Relaxed surfaces of Cu3AsS4 (I-42m)

Miller indices refer to the conventional cell with roughly a = 5.2 Å, c = 10.4 Å. A slab's termination, or an adsorbate's site, needn't be the most stable one. Unless it was free, the lattice is the bulk crystal's, which may come from another functional.

A (102) slab with C added as an adsorbate (4 As, 1 C, 12 Cu and 16 S atoms), relaxed in RPBE with the first 16 atoms held:
33
Lattice="5.3893 0 0 0 15.2103 0 0 0 19.8721" pbc="T T F"
As 2.881 9.469 5.695
S 1.51 3.85 5.784
S 1.392 7.739 5.771
S 1.433 11.236 5.808
S 1.289 15.123 5.927
Cu 2.407 5.8 6.248
Cu 2.319 1.903 6.329
Cu 2.381 13.17 6.344
Cu 0.173 3.792 7.602
S 4.08 1.941 7.715
S 4.17 5.68 7.665
Cu 0.067 7.652 7.682
Cu 0.051 11.283 7.659
S 4.03 9.478 7.764
S 4.119 13.198 7.761
As 0.026 15.163 7.789
As 2.722 5.673 9.591
S 1.403 7.622 9.621
S 1.379 11.38 9.62
S 1.384 3.72 9.66
Cu 2.718 9.505 9.696
Cu 2.897 13.147 9.722
S 1.321 15.156 9.741
Cu 2.823 1.832 9.78
Cu 5.022 3.736 11.043
Cu 5.029 7.696 11.031
Cu 4.858 15.011 11.137
C 4.202 12.999 11.234
S 3.968 5.731 11.459
S 4.123 9.667 11.544
As 0.121 11.464 11.562
S 4.09 1.851 11.659
S 3.646 13.814 12.591

A (102) slab (4 As, 12 Cu and 16 S atoms), relaxed in RPBE with the first 16 atoms held:
32
Lattice="5.3893 0 0 0 15.2103 0 0 0 19.8721" pbc="T T F"
As 2.881 9.469 5.695
S 1.51 3.85 5.784
S 1.392 7.739 5.771
S 1.433 11.236 5.808
S 1.289 15.123 5.927
Cu 2.407 5.8 6.248
Cu 2.319 1.903 6.329
Cu 2.381 13.17 6.344
Cu 0.173 3.792 7.602
S 4.08 1.941 7.715
S 4.17 5.68 7.665
Cu 0.067 7.652 7.682
Cu 0.051 11.283 7.659
S 4.03 9.478 7.764
S 4.119 13.198 7.761
As 0.026 15.163 7.789
As 2.723 5.678 9.587
S 1.428 7.643 9.614
S 1.335 11.361 9.611
S 1.389 3.69 9.657
Cu 2.749 9.558 9.719
Cu 2.764 13.186 9.697
S 1.48 15.157 9.707
Cu 2.87 1.838 9.768
Cu 5.016 3.726 11.041
Cu 5.08 7.666 11.031
Cu 5.111 15.038 11.126
S 3.985 5.715 11.45
S 4.206 1.777 11.587
S 4.132 9.602 11.57
S 4.093 13.1 11.604
As 0.195 11.367 11.681

A (102) slab with Cu2S6 beyond the crystal's formula (10 As, 32 Cu and 46 S atoms), relaxed in r2SCAN:
88
Lattice="5.259 0 0 0 29.6977 0 0 0 25.3112" pbc="T T F"
S 0.802 4.404 6.969
S 1.709 7.617 7.168
Cu 2.607 5.587 7.335
S 2.87 9.252 7.319
S 4.628 5.497 8.068
As 0.101 14.742 8.728
As 0.097 0.031 8.849
S 3.861 13.047 8.794
S 3.931 16.488 8.816
S 4.023 24.195 8.802
Cu 0.238 7.404 8.921
S 3.787 20.336 8.932
S 3.871 28.036 8.925
S 3.98 1.794 9.012
Cu 0.171 3.503 9.003
S 4.016 9.132 9.066
Cu 4.813 11.176 9.4
Cu 4.821 18.401 9.381
Cu 4.805 22.279 9.393
Cu 4.82 26.11 9.389
Cu 2.585 16.565 10.631
Cu 2.729 24.165 10.609
As 2.702 5.518 10.731
Cu 2.616 12.998 10.697
S 1.292 18.442 10.733
S 1.302 22.32 10.728
Cu 2.597 1.825 10.807
S 1.3 11.076 10.794
S 1.213 14.786 10.777
As 2.543 20.362 10.753
S 1.307 25.982 10.78
Cu 2.597 27.913 10.801
S 1.221 0.013 10.893
S 1.292 3.729 10.915
S 1.298 7.332 10.916
Cu 2.597 9.181 10.873
S 3.914 12.938 12.6
Cu 5.141 14.829 12.604
S 3.81 16.651 12.579
Cu 5.171 18.488 12.561
S 3.887 20.391 12.621
Cu 5.197 22.236 12.572
S 3.873 24.095 12.616
S 3.887 1.804 12.69
Cu 5.171 3.708 12.75
S 3.81 5.545 12.733
Cu 5.141 7.366 12.707
S 3.914 9.258 12.711
As 0.003 11.098 12.656
As 5.233 25.947 12.656
S 3.873 27.798 12.695
Cu 5.197 29.658 12.739
Cu 2.597 13.015 14.438
S 1.298 14.863 14.395
S 1.292 18.467 14.396
S 1.221 22.182 14.419
S 1.213 7.41 14.534
S 1.3 11.119 14.517
Cu 2.597 20.37 14.504
Cu 2.597 23.981 14.511
S 1.307 25.912 14.532
As 2.543 1.834 14.559
S 1.292 3.753 14.578
Cu 2.616 9.198 14.614
As 2.702 16.677 14.58
S 1.302 29.573 14.583
Cu 2.585 5.631 14.68
Cu 2.729 27.728 14.702
Cu 4.821 3.795 15.93
Cu 4.813 11.02 15.911
Cu 4.82 25.783 15.922
Cu 4.805 29.615 15.918
S 4.016 13.064 16.246
Cu 0.171 18.692 16.308
S 3.98 20.402 16.3
S 3.787 1.86 16.379
Cu 0.238 14.791 16.391
S 3.871 23.858 16.386
S 3.931 5.707 16.495
S 3.861 9.148 16.517
As 0.097 22.165 16.462
S 4.023 27.699 16.509
As 0.101 7.453 16.583
S 4.628 16.699 17.243
S 2.87 12.943 17.992
Cu 2.607 16.608 17.976
S 1.709 14.579 18.143
S 0.802 17.792 18.342

A (102) slab with As2Cu2S8 beyond the crystal's formula (6 As, 14 Cu and 24 S atoms), relaxed in r2SCAN:
44
Lattice="5.259 0 0 0 14.8488 0 0 0 27.098" pbc="T T F"
S 1.706 3.045 7.706
S 3.325 2.332 8.672
As 0.014 7.412 8.802
Cu 5.205 3.705 8.941
S 3.948 5.567 8.971
S 3.934 9.094 8.951
As 2.788 12.949 10.619
Cu 2.554 9.304 10.697
S 1.355 11.24 10.737
Cu 2.667 1.788 10.754
Cu 2.588 5.598 10.767
S 1.286 7.427 10.795
S 1.45 14.747 10.82
S 1.259 3.689 10.86
S 3.946 9.275 12.548
S 3.983 1.818 12.609
S 3.941 5.553 12.643
Cu 5.236 7.413 12.622
Cu 0.047 11.172 12.588
Cu 0.043 14.785 12.582
As 0.007 3.694 12.693
S 3.968 12.986 12.653
As 2.636 9.267 14.405
S 1.339 14.824 14.445
Cu 2.676 1.788 14.51
S 1.316 3.685 14.55
Cu 2.606 5.547 14.476
S 1.311 7.407 14.455
S 1.354 11.142 14.489
Cu 2.673 13.024 14.516
S 3.889 9.271 16.238
S 3.915 5.533 16.303
Cu 5.217 7.363 16.331
Cu 0.037 11.172 16.344
S 4.079 13.062 16.278
S 3.984 1.72 16.361
Cu 5.184 3.657 16.401
As 0.159 0.011 16.479
S 1.304 3.866 18.147
S 1.319 7.393 18.127
Cu 2.575 9.255 18.157
As 2.643 5.548 18.296
S 0.695 10.628 18.426
S 4.336 9.916 19.392

A (102) slab with As2Cu2S6 beyond the crystal's formula (7 As, 17 Cu and 26 S atoms), relaxed in r2SCAN:
50
Lattice="5.259 0 0 0 14.8488 0 0 0 25.3112" pbc="T T F"
As 2.675 9.141 6.989
S 1.37 10.997 7.083
S 1.238 14.806 7.12
S 1.319 7.482 7.167
Cu 2.266 12.916 7.609
S 3.994 1.79 8.808
Cu 0.021 11.043 8.86
S 4.013 12.919 8.95
As 0.048 14.844 8.877
S 3.893 5.542 8.987
Cu 5.251 7.428 8.969
S 3.933 9.26 8.985
Cu 4.949 3.64 9.474
Cu 2.744 1.787 10.684
S 1.417 3.637 10.819
As 2.679 5.544 10.811
S 1.349 7.384 10.837
Cu 2.642 9.227 10.821
S 1.329 11.08 10.783
Cu 2.655 12.973 10.771
S 1.346 14.843 10.792
S 3.972 1.796 12.621
Cu 0.028 14.803 12.622
Cu 0.036 3.673 12.656
S 3.972 5.551 12.69
Cu 0.028 7.393 12.689
S 3.987 9.25 12.659
As 0.049 11.098 12.656
S 3.987 12.946 12.652
As 2.679 1.803 14.501
S 1.417 3.71 14.492
S 1.346 7.353 14.52
Cu 2.655 9.223 14.54
S 1.329 11.115 14.528
Cu 2.642 12.968 14.49
S 1.349 14.811 14.475
Cu 2.744 5.559 14.627
Cu 4.949 3.707 15.838
S 3.893 1.805 16.324
S 3.933 12.936 16.326
Cu 5.251 14.768 16.342
As 0.048 7.352 16.435
S 4.013 9.276 16.361
S 3.994 5.557 16.503
Cu 0.021 11.153 16.451
Cu 2.266 9.28 17.702
S 1.319 14.714 18.144
S 1.238 7.39 18.191
S 1.37 11.198 18.229
As 2.675 13.055 18.322

A (102) slab with As4S10 beyond the crystal's formula (14 As, 30 Cu and 50 S atoms), relaxed in r2SCAN:
94
Lattice="5.259 0 0 0 29.6977 0 0 0 27.1327" pbc="T T F"
As 0.582 4.865 7.077
S 3.937 5.783 7.152
S 3.163 20.806 8.443
As 2.692 9.303 8.849
As 3.154 24.241 8.786
S 1.158 3.747 8.873
Cu 2.427 5.661 8.852
S 1.491 25.723 8.902
S 1.242 7.623 8.968
S 1.271 11.049 8.976
S 1.057 14.859 9.044
S 1.839 22.308 8.968
S 1.111 29.6 9.003
Cu 2.113 12.991 9.543
Cu 2.159 27.734 9.521
S 4.663 20.387 9.817
S 3.846 1.756 10.71
Cu 5.073 3.67 10.668
S 3.803 5.553 10.708
S 3.784 16.688 10.719
Cu 0.23 22.291 10.68
Cu 0.113 25.929 10.711
As 5.157 29.672 10.75
Cu 5.13 7.464 10.761
Cu 5.192 11.113 10.778
As 5.125 14.905 10.806
S 3.942 27.708 10.833
S 3.829 9.316 10.884
S 3.863 12.965 10.882
S 4.063 24.071 10.869
Cu 4.947 18.537 11.002
Cu 2.522 1.778 12.545
S 1.187 3.646 12.53
As 2.659 20.396 12.482
As 2.509 5.5 12.577
S 1.219 7.381 12.623
Cu 2.51 16.734 12.594
S 1.189 18.614 12.639
Cu 2.563 24.088 12.609
Cu 2.521 27.784 12.616
Cu 2.482 9.252 12.685
S 1.199 11.122 12.706
Cu 2.504 13.032 12.712
S 1.163 14.89 12.71
S 1.286 22.212 12.691
S 1.22 25.912 12.683
S 1.172 29.641 12.658
S 3.793 1.743 14.423
Cu 5.133 3.602 14.421
S 3.828 5.512 14.426
Cu 5.112 7.382 14.447
S 3.85 20.419 14.449
S 3.915 24.12 14.441
S 3.848 9.253 14.509
S 3.801 16.691 14.475
Cu 5.151 18.548 14.517
Cu 5.193 22.244 14.524
S 3.819 27.717 14.494
Cu 5.14 29.598 14.538
As 5.138 11.134 14.555
S 3.816 12.988 14.602
Cu 5.151 14.856 14.588
As 0.029 25.935 14.651
Cu 2.317 27.795 16.13
S 1.199 7.318 16.249
As 2.495 1.729 16.327
S 1.234 3.668 16.25
S 1.312 18.623 16.3
S 1.434 22.26 16.264
Cu 2.563 5.52 16.355
Cu 2.501 9.17 16.371
S 1.173 11.081 16.424
S 1.217 14.878 16.423
As 2.528 16.66 16.383
Cu 2.742 20.402 16.422
S 1.154 29.644 16.414
Cu 2.443 12.964 16.464
Cu 2.86 24.041 16.453
S 2.034 25.944 17.316
Cu 4.742 3.643 17.59
Cu 4.788 18.598 17.612
S 3.687 1.775 18.089
S 3.741 16.731 18.13
S 3.9 5.585 18.156
S 3.871 9.011 18.165
S 4.12 20.609 18.231
S 4.469 24.024 18.165
As 0.063 7.331 18.283
Cu 5.057 10.973 18.281
S 3.788 12.887 18.259
As 0.524 22.09 18.346
S 0.534 25.525 18.689
S 1.307 10.851 19.981
As 3.212 11.768 20.055

A (102) slab with As2S4 beyond the crystal's formula (14 As, 36 Cu and 52 S atoms), relaxed in r2SCAN:
102
Lattice="5.259 0 0 0 29.6977 0 0 0 25.3112" pbc="T T F"
As 2.629 9.143 6.952
S 1.303 11 7.04
S 1.453 18.608 6.97
As 2.691 24.214 7.004
S 1.282 7.481 7.126
S 1.303 22.419 7.091
S 1.212 14.787 7.165
S 1.413 25.935 7.207
Cu 2.276 20.515 7.54
Cu 2.265 12.86 7.628
Cu 2.257 16.718 7.619
Cu 0.171 18.587 8.778
As 0.212 29.6 8.771
S 4.048 1.661 8.867
Cu 5.215 7.428 8.935
Cu 5.251 11.01 8.853
S 4.009 20.398 8.936
Cu 0.017 22.32 8.942
Cu 5.229 25.998 8.908
S 4.015 27.911 8.904
S 3.895 5.509 8.969
S 3.884 9.25 8.958
S 3.99 12.899 8.973
As 5.239 14.818 8.983
S 4.008 16.772 8.957
S 3.956 24.132 9
Cu 4.917 3.584 9.449
Cu 2.731 1.731 10.679
Cu 2.706 27.85 10.743
S 1.411 3.592 10.777
As 2.657 5.514 10.77
S 1.322 7.36 10.797
Cu 2.602 9.214 10.803
S 1.294 11.073 10.781
Cu 2.623 12.95 10.804
S 1.342 14.852 10.83
Cu 2.653 16.72 10.792
S 1.309 18.566 10.804
As 2.681 20.386 10.83
S 1.372 22.253 10.821
Cu 2.659 24.12 10.836
S 1.348 25.963 10.763
S 1.34 29.659 10.814
S 3.976 1.777 12.616
Cu 0.036 3.668 12.602
Cu 0.009 7.38 12.647
S 3.963 9.239 12.634
S 3.955 16.669 12.643
S 4.007 27.779 12.641
Cu 0.033 29.637 12.644
S 3.955 5.527 12.668
As 0.013 11.098 12.656
S 3.963 12.956 12.677
Cu 0.009 14.815 12.665
Cu 0.036 18.527 12.71
S 3.976 20.418 12.696
Cu 0.033 22.256 12.667
S 4.007 24.114 12.67
As 0.094 25.947 12.656
As 2.681 1.809 14.481
S 1.309 3.629 14.508
Cu 2.653 5.475 14.519
S 1.342 7.344 14.481
Cu 2.623 9.245 14.507
S 1.294 11.122 14.53
Cu 2.602 12.982 14.508
S 1.322 14.835 14.514
As 2.657 16.681 14.541
S 1.411 18.603 14.534
S 1.34 22.234 14.497
S 1.348 25.931 14.548
Cu 2.659 27.773 14.475
S 1.372 29.64 14.49
Cu 2.731 20.464 14.632
Cu 2.706 24.043 14.568
Cu 4.917 18.611 15.862
As 5.239 7.378 16.328
S 3.99 9.297 16.338
S 3.895 16.687 16.342
S 3.956 27.761 16.311
S 4.009 1.797 16.375
S 4.008 5.424 16.354
S 3.884 12.945 16.353
Cu 5.215 14.768 16.377
S 4.048 20.534 16.444
S 4.015 23.982 16.407
Cu 5.229 25.896 16.403
Cu 0.017 29.573 16.369
Cu 0.171 3.609 16.533
Cu 5.251 11.186 16.458
As 0.212 22.294 16.54
Cu 2.257 5.478 17.692
Cu 2.265 9.336 17.683
Cu 2.276 1.68 17.771
S 1.212 7.409 18.146
S 1.413 25.958 18.104
S 1.282 14.715 18.185
S 1.303 29.474 18.221
S 1.453 3.588 18.341
S 1.303 11.196 18.271
As 2.691 27.679 18.307
As 2.629 13.053 18.359

A (102) slab with As2S4 beyond the crystal's formula (14 As, 36 Cu and 52 S atoms), relaxed in r2SCAN:
102
Lattice="5.259 0 0 0 29.6977 0 0 0 27.1673" pbc="T T F"
As 2.427 9.345 7.103
S 1.127 7.643 7.187
S 1.376 11.225 7.344
As 0.221 -0.001 8.808
As 0.196 14.743 8.777
S 4.028 16.493 8.845
S 4.122 24.163 8.767
S 4.034 1.728 8.915
Cu 5.089 11.137 8.934
S 3.967 13.076 8.907
S 3.873 20.315 8.949
S 3.987 28.012 8.896
S 3.85 5.534 9.034
Cu 5.159 7.447 9.047
S 3.871 9.287 9.004
Cu 4.927 26.077 9.327
Cu 4.926 18.396 9.431
Cu 4.906 22.258 9.395
Cu 4.919 3.638 9.518
Cu 2.824 24.146 10.565
Cu 2.726 1.758 10.738
Cu 2.719 16.566 10.671
S 1.402 22.312 10.732
S 1.398 25.959 10.73
S 1.292 11.103 10.801
Cu 2.679 12.991 10.762
S 1.327 14.804 10.82
S 1.408 18.433 10.765
As 2.635 20.358 10.763
Cu 2.683 27.882 10.756
S 1.399 3.62 10.851
As 2.643 5.538 10.854
S 1.33 7.392 10.873
Cu 2.622 9.256 10.874
S 1.318 29.69 10.856
S 3.976 16.63 12.601
Cu 0.03 18.51 12.586
S 3.987 20.401 12.609
Cu 0.041 22.269 12.566
S 3.95 24.112 12.588
As 0.056 25.936 12.619
S 3.962 1.802 12.678
Cu 0.033 3.685 12.68
S 3.957 5.548 12.74
Cu 0.023 7.39 12.723
S 3.982 9.25 12.696
As 0.058 11.092 12.692
S 3.997 12.93 12.665
Cu 0.024 14.786 12.653
S 3.995 27.79 12.651
Cu 0.008 29.657 12.681
Cu 2.653 20.368 14.445
S 1.327 22.21 14.427
As 2.685 1.822 14.548
Cu 2.654 12.972 14.514
S 1.368 14.828 14.503
As 2.688 16.666 14.476
S 1.352 18.508 14.471
Cu 2.662 24.072 14.487
S 1.333 25.955 14.489
Cu 2.638 27.798 14.486
S 1.366 29.665 14.517
S 1.32 3.645 14.579
Cu 2.671 5.488 14.602
S 1.357 7.357 14.558
Cu 2.66 9.247 14.581
S 1.346 11.127 14.566
S 3.957 12.953 16.348
Cu 5.251 18.501 16.294
S 3.96 20.366 16.294
As 0.013 22.219 16.313
S 4.028 24.137 16.316
S 3.948 27.765 16.311
S 4.028 1.799 16.437
S 4.032 5.445 16.435
As 0.005 7.4 16.404
S 4.037 9.324 16.403
Cu 0.05 14.767 16.405
S 3.921 16.654 16.366
Cu 0.096 26 16.429
Cu 0.053 29.573 16.412
Cu 0.09 11.192 16.496
Cu 0.194 3.611 16.603
Cu 2.29 24.119 17.65
Cu 2.297 9.362 17.736
Cu 2.298 1.681 17.84
Cu 2.276 5.5 17.772
Cu 2.529 20.311 18.121
S 1.22 22.223 18.133
S 1.244 7.443 18.218
Cu 2.46 16.62 18.234
S 1.242 18.47 18.163
S 1.399 11.264 18.322
S 1.338 14.682 18.26
S 1.404 26.029 18.252
S 1.358 29.443 18.271
S 1.493 3.595 18.4
As 2.825 13.015 18.39
As 2.85 27.759 18.359
S 4.005 16.532 19.823
S 3.757 20.114 19.98
As 5.057 18.412 20.064

A (102) slab with As4Cu2S16 beyond the crystal's formula (14 As, 32 Cu and 56 S atoms), relaxed in r2SCAN:
102
Lattice="5.259 0 0 0 29.6977 0 0 0 25.3112" pbc="T T F"
S 3.188 20.829 6.543
As 3.11 24.384 6.924
As 2.517 9.139 7.021
S 1.2 10.991 7.103
S 1.037 14.815 7.138
S 1.892 22.326 7.079
S 1.553 25.836 7.148
S 1.164 0.812 7.224
S 1.089 2.796 7.241
S 1.186 7.462 7.189
Cu 2.068 12.923 7.637
S 4.722 20.408 7.875
Cu 0.266 22.313 8.747
S 3.789 16.686 8.816
S 4.021 27.905 8.834
Cu 5.11 11.057 8.883
As 5.105 14.878 8.895
Cu 0.151 26.057 8.909
Cu 5.167 3.544 9.001
S 3.851 5.448 8.977
Cu 5.096 7.402 8.983
S 3.792 9.247 9.008
S 3.83 12.936 8.962
S 4.163 24.129 8.955
As 5.155 0.086 9.099
Cu 4.955 18.545 9.065
S 3.809 1.764 9.268
As 2.663 20.383 10.499
Cu 2.503 16.737 10.671
S 1.185 18.619 10.721
Cu 2.713 24.08 10.728
Cu 2.72 27.821 10.743
As 2.587 5.482 10.792
S 1.231 7.338 10.824
Cu 2.483 9.208 10.839
S 1.175 11.079 10.801
Cu 2.479 12.993 10.788
S 1.173 14.876 10.792
S 1.347 22.245 10.758
S 1.405 25.943 10.782
S 1.187 3.674 10.888
S 1.245 29.604 10.935
Cu 2.413 1.816 11.039
S 3.788 20.407 12.493
Cu 5.176 22.211 12.516
Cu 5.141 14.854 12.646
S 3.781 16.676 12.58
Cu 5.115 18.542 12.567
S 3.986 24.13 12.632
Cu 5.115 3.653 12.744
S 3.781 5.519 12.731
Cu 5.141 7.341 12.665
S 3.844 9.223 12.66
As 5.142 11.098 12.656
S 3.844 12.972 12.651
As 0.097 25.947 12.656
S 3.986 27.764 12.679
S 3.788 1.789 12.818
Cu 5.176 29.682 12.795
Cu 2.413 20.379 14.273
S 1.187 18.521 14.423
S 1.245 22.289 14.376
S 1.173 7.32 14.52
Cu 2.479 9.202 14.523
S 1.175 11.117 14.511
Cu 2.483 12.988 14.472
S 1.231 14.858 14.487
As 2.587 16.714 14.519
S 1.405 25.95 14.529
S 1.185 3.577 14.59
Cu 2.503 5.459 14.64
Cu 2.72 24.072 14.568
Cu 2.713 27.813 14.583
S 1.347 29.648 14.554
As 2.663 1.813 14.812
S 3.809 20.431 16.043
Cu 4.955 3.65 16.246
As 5.155 22.11 16.212
S 3.83 9.26 16.349
S 3.792 12.948 16.303
Cu 5.096 14.794 16.328
S 3.851 16.748 16.334
Cu 5.167 18.652 16.31
As 5.105 7.318 16.416
Cu 5.11 11.139 16.428
Cu 0.151 25.836 16.403
S 4.163 27.764 16.356
S 3.789 5.51 16.495
S 4.021 23.988 16.477
Cu 0.266 29.58 16.565
S 4.722 1.788 17.436
Cu 2.068 9.273 17.674
S 1.186 14.734 18.122
S 1.089 19.4 18.07
S 1.164 21.384 18.087
S 1.037 7.381 18.173
S 1.2 11.204 18.209
S 1.553 26.058 18.163
S 1.892 29.567 18.232
As 2.517 13.056 18.29
As 3.11 27.51 18.387
S 3.188 1.367 18.768

A (102) slab with As2S2 beyond the crystal's formula (14 As, 36 Cu and 50 S atoms), relaxed in r2SCAN:
100
Lattice="5.259 0 0 0 29.6977 0 0 0 27.1327" pbc="T T F"
As 0.835 4.689 7.066
S 4.195 5.591 7.165
Cu 2.609 5.617 8.842
As 2.829 9.232 8.789
S 1.442 18.579 8.761
As 2.797 24.086 8.772
S 1.384 7.54 8.919
S 1.378 10.963 8.87
S 1.302 22.407 8.876
S 1.347 25.812 8.857
S 1.37 3.674 8.999
S 1.21 14.756 8.982
S 1.126 29.58 8.96
Cu 2.256 20.488 9.331
Cu 2.304 1.7 9.436
Cu 2.247 16.693 9.419
Cu 2.283 12.855 9.476
Cu 2.245 27.706 9.475
Cu 0.155 18.58 10.566
S 3.933 5.582 10.738
Cu 0.037 7.462 10.742
Cu 0.09 11.027 10.713
S 3.981 20.384 10.733
Cu 0.005 22.307 10.742
Cu 0.05 25.861 10.691
S 3.999 1.859 10.82
Cu 5.249 3.775 10.768
S 3.942 9.279 10.835
S 4.017 12.886 10.809
As 5.231 14.808 10.798
S 3.994 16.756 10.761
S 3.89 24.106 10.823
S 3.971 27.719 10.817
As 5.211 29.624 10.827
Cu 2.623 1.824 12.632
S 1.32 3.693 12.634
As 2.646 5.532 12.621
S 1.345 7.382 12.634
Cu 2.619 12.97 12.622
S 1.314 14.853 12.648
Cu 2.633 16.715 12.594
S 1.28 18.555 12.594
As 2.637 20.377 12.62
S 1.313 22.226 12.64
S 1.277 25.925 12.639
Cu 2.631 9.233 12.66
S 1.322 11.08 12.656
Cu 2.59 24.089 12.654
Cu 2.609 27.797 12.651
S 1.297 29.675 12.678
S 3.944 1.781 14.485
Cu 5.249 3.664 14.51
S 3.951 5.553 14.477
Cu 0.002 7.401 14.473
S 3.975 9.252 14.499
As 0.017 11.102 14.511
S 3.949 12.941 14.499
Cu 5.252 14.81 14.501
S 3.927 16.656 14.455
Cu 5.239 18.535 14.482
S 3.907 20.407 14.494
Cu 5.219 22.242 14.478
S 3.943 24.106 14.492
As 0.007 25.955 14.513
S 3.91 27.776 14.539
Cu 0.003 29.616 14.538
As 2.602 1.826 16.335
S 1.387 3.748 16.324
S 1.312 7.355 16.298
S 1.37 14.775 16.312
As 2.582 16.707 16.305
S 1.341 18.612 16.316
S 1.26 22.225 16.31
Cu 2.719 5.607 16.419
Cu 2.667 9.171 16.391
S 1.304 11.052 16.394
Cu 2.62 12.859 16.365
Cu 2.68 20.47 16.442
Cu 2.635 24.025 16.39
S 1.352 25.948 16.399
S 1.364 29.576 16.372
Cu 2.785 27.752 16.567
Cu 4.913 3.779 17.657
Cu 4.934 14.934 17.696
Cu 4.875 18.626 17.658
Cu 4.876 29.638 17.714
Cu 4.886 25.844 17.802
S 4 12.96 18.133
S 3.839 1.878 18.15
S 4.013 9.094 18.213
S 3.755 16.751 18.172
S 4.008 5.67 18.262
As 0.2 7.402 18.344
Cu 5.239 11.016 18.29
S 3.976 20.519 18.276
S 3.931 23.924 18.257
As 0.168 22.245 18.361
S 4.072 27.752 18.372
S 1.565 11.043 19.968
As 3.465 11.945 20.066

A (102) slab with As2S4 beyond the crystal's formula (7 As, 15 Cu and 24 S atoms), relaxed in r2SCAN:
46
Lattice="5.259 0 0 0 14.8488 0 0 0 25.3112" pbc="T T F"
As 2.458 9.351 7.075
S 1.179 7.631 7.164
S 1.39 11.222 7.309
As 0.208 14.793 8.782
S 4.038 1.691 8.895
Cu 5.106 11.163 8.904
S 3.989 13.11 8.876
S 3.887 5.529 8.972
Cu 5.186 7.449 9.008
S 3.903 9.297 8.981
Cu 4.924 3.613 9.459
Cu 2.717 1.75 10.717
Cu 2.69 12.999 10.72
S 1.407 3.618 10.798
As 2.673 5.533 10.794
S 1.364 7.398 10.826
S 1.317 11.11 10.76
S 1.341 14.816 10.821
Cu 2.653 9.261 10.851
S 3.982 1.793 12.636
S 4 12.93 12.629
Cu 0.021 14.795 12.647
Cu 0.051 3.673 12.656
S 3.982 5.553 12.676
Cu 0.021 7.401 12.664
S 4 9.265 12.682
As 0.087 11.098 12.656
As 2.673 1.813 14.517
S 1.407 3.729 14.513
S 1.341 7.38 14.491
Cu 2.653 12.935 14.461
S 1.364 14.798 14.486
Cu 2.717 5.597 14.594
Cu 2.69 9.196 14.591
S 1.317 11.086 14.551
Cu 4.924 3.734 15.852
S 3.887 1.818 16.339
S 3.903 12.898 16.331
Cu 5.186 14.746 16.303
S 4.038 5.656 16.416
S 3.989 9.086 16.436
Cu 5.106 11.032 16.407
As 0.208 7.402 16.529
S 1.39 10.974 18.002
S 1.179 14.564 18.147
As 2.458 12.845 18.237

A (102) slab with As4S6 beyond the crystal's formula (14 As, 30 Cu and 46 S atoms), relaxed in r2SCAN:
90
Lattice="5.259 0 0 0 29.6977 0 0 0 25.3112" pbc="T T F"
As 2.435 9.332 7.071
As 2.855 24.223 7.064
S 1.158 7.609 7.17
S 1.424 25.739 7.173
S 1.355 11.197 7.296
As 0.171 14.767 8.766
As 0.183 29.659 8.798
S 4.006 1.707 8.894
Cu 5.082 11.148 8.902
S 3.953 13.085 8.87
S 3.996 16.51 8.863
S 3.832 20.331 8.944
S 4.001 27.948 8.906
S 3.861 5.529 8.985
Cu 5.161 7.443 9.012
S 3.873 9.287 8.981
S 4.054 24.21 8.967
Cu 0.086 26.141 8.961
Cu 4.899 18.415 9.435
Cu 4.924 22.22 9.438
Cu 4.904 3.616 9.476
Cu 2.702 1.758 10.728
Cu 2.658 12.994 10.718
Cu 2.689 16.581 10.699
S 1.388 3.628 10.81
As 2.643 5.541 10.805
S 1.332 7.401 10.834
S 1.287 11.104 10.759
S 1.302 14.806 10.805
S 1.367 18.446 10.789
As 2.634 20.342 10.796
S 1.418 22.28 10.78
Cu 2.726 24.148 10.816
S 1.402 25.974 10.805
Cu 2.694 27.895 10.762
S 1.308 29.691 10.84
Cu 2.625 9.26 10.851
S 3.968 12.928 12.625
Cu 5.25 14.789 12.637
S 3.946 16.632 12.623
Cu 0.033 22.227 12.602
S 4.025 27.792 12.633
S 3.966 1.799 12.655
Cu 0.018 3.691 12.655
S 3.946 5.564 12.689
Cu 5.25 7.406 12.674
S 3.968 9.268 12.686
As 0.057 11.098 12.656
Cu 0.018 18.504 12.656
S 3.966 20.396 12.656
S 4.025 24.101 12.679
As 0.088 25.947 12.656
Cu 0.033 29.667 12.709
As 2.634 1.854 14.515
S 1.367 3.75 14.522
S 1.302 7.39 14.506
Cu 2.625 12.936 14.46
S 1.332 14.794 14.477
As 2.643 16.655 14.506
S 1.388 18.567 14.502
S 1.308 22.203 14.471
Cu 2.694 23.998 14.549
S 1.402 25.919 14.507
Cu 2.726 27.745 14.495
S 1.418 29.613 14.531
Cu 2.689 5.614 14.612
Cu 2.658 9.201 14.593
S 1.287 11.091 14.553
Cu 2.702 20.437 14.583
Cu 4.904 18.58 15.836
Cu 4.899 3.78 15.876
Cu 4.924 29.674 15.873
S 3.873 12.909 16.33
Cu 5.161 14.753 16.3
S 3.861 16.666 16.326
S 4.054 27.683 16.344
S 3.832 1.864 16.367
S 3.996 5.686 16.448
S 3.953 9.11 16.441
Cu 5.082 11.048 16.409
S 4.006 20.489 16.417
S 4.001 23.945 16.405
Cu 0.086 25.752 16.35
As 0.171 7.429 16.545
As 0.183 22.234 16.513
S 1.355 10.998 18.015
S 1.158 14.587 18.141
S 1.424 26.154 18.138
As 2.435 12.864 18.241
As 2.855 27.671 18.247
